Relaxed surfaces of MgScPt2 (Fm-3m)

Miller indices refer to the conventional cell with roughly a = 6.4 Å. A slab's termination, or an adsorbate's site, needn't be the most stable one. Unless it was free, the lattice is the bulk crystal's, which may come from another functional.

A (110) slab (4 Mg, 8 Pt and 4 Sc atoms), relaxed in r2SCAN:
16
Lattice="4.5501 0 0 0 6.4349 0 0 0 21.7252" pbc="T T F"
Mg 0 0 7.31
Sc 0 3.217 7.465
Pt 2.275 1.578 7.608
Pt 2.275 4.856 7.608
Sc 2.275 0 9.734
Pt 0 1.614 9.704
Mg 2.275 3.217 9.734
Pt 0 4.821 9.704
Mg 0 0 11.991
Pt 2.275 1.604 12.021
Sc 0 3.217 11.991
Pt 2.275 4.831 12.021
Pt 0 1.639 14.117
Pt 0 4.796 14.117
Sc 2.275 0 14.261
Mg 2.275 3.217 14.416

A (110) slab with CO added as an adsorbate (1 C, 8 Mg, 1 O, 16 Pt and 8 Sc atoms), relaxed in r2SCAN with the first 16 atoms held:
34
Lattice="4.5501 6.4349 0 -4.5501 6.4349 0 0 0 21.7252" pbc="T T F"
Mg 0 0 6.06
Mg 0 6.435 6.06
Sc 0 3.217 6.215
Sc 0 9.652 6.215
Pt -2.275 4.856 6.358
Pt 2.275 4.856 6.358
Pt -2.275 8.013 6.358
Pt 2.275 8.013 6.358
Pt 0 1.614 8.454
Mg -2.275 3.217 8.484
Mg 2.275 3.217 8.484
Pt 0 4.821 8.454
Sc -2.275 6.435 8.484
Sc 2.275 6.435 8.484
Pt 0 8.049 8.454
Pt 0 11.256 8.454
Sc 0.012 3.254 10.688
Mg 0.011 6.435 10.738
Sc 0.012 9.617 10.688
Pt -2.29 4.83 10.82
Pt 2.326 4.861 10.76
Mg -4.504 6.436 10.833
Pt -2.29 8.041 10.82
Pt 2.326 8.01 10.76
Pt 0.041 1.894 12.943
Pt 0.081 4.814 12.858
Pt 0.081 8.058 12.857
Pt 0.042 10.978 12.943
Mg -2.22 3.213 13.143
Sc -2.109 6.436 13.145
Sc 2.337 6.436 13.051
Mg -2.219 9.659 13.143
C -4.517 6.437 13.815
O -3.543 6.437 14.656

A (110) slab with CO added as an adsorbate (1 C, 8 Mg, 1 O, 16 Pt and 8 Sc atoms), relaxed in r2SCAN with the first 16 atoms held:
34
Lattice="4.5501 6.4349 0 -4.5501 6.4349 0 0 0 21.7252" pbc="T T F"
Mg 0 0 6.06
Mg 0 6.435 6.06
Sc 0 3.217 6.215
Sc 0 9.652 6.215
Pt -2.275 4.856 6.358
Pt 2.275 4.856 6.358
Pt -2.275 8.013 6.358
Pt 2.275 8.013 6.358
Pt 0 1.614 8.454
Mg -2.275 3.217 8.484
Mg 2.275 3.217 8.484
Pt 0 4.821 8.454
Sc -2.275 6.435 8.484
Sc 2.275 6.435 8.484
Pt 0 8.049 8.454
Pt 0 11.256 8.454
Sc 0 3.191 10.711
Mg 0 6.448 10.746
Sc 0 9.682 10.724
Mg 0.001 12.846 10.724
Pt -2.204 4.828 10.829
Pt 2.206 4.828 10.827
Pt -2.27 8.039 10.757
Pt 2.27 8.039 10.756
Pt 0 1.622 12.837
Pt 0 8.133 12.839
Pt 0 11.247 12.879
Sc -2.322 6.484 13.01
Sc 2.322 6.484 13.009
Pt -0.001 4.838 13.054
Mg -2.265 9.652 13.121
Mg 2.264 9.651 13.122
C 0.001 5.055 14.918
O 0.003 5.114 16.07
